Relaxed structures from a DFT study of the gas-phase abstraction Al(CH3)2Cl + OH → Al(CH2)(CH3)Cl + H2O

They can include metastable forms and fragments. Learned potentials proposed many of the starting structures.

The reactants' complex (1 Al, 2 C, 1 Cl, 7 H and 1 O atoms, doublet), relaxed in ωB97X-D3(BJ):
12
pbc="F F F"
Al -0.491 0.564 0.321
C 1.419 -0.872 0.614
H 0.898 -1.834 0.645
H 1.739 -0.425 1.559
H 1.94 -0.584 -0.303
C -1.114 -0.288 -1.309
H -1.311 -1.362 -1.168
H -0.393 -0.166 -2.133
H -2.061 0.185 -1.622
Cl -1.429 0.113 2.172
O 0.355 2.042 0.234
H 0.45 2.625 0.99
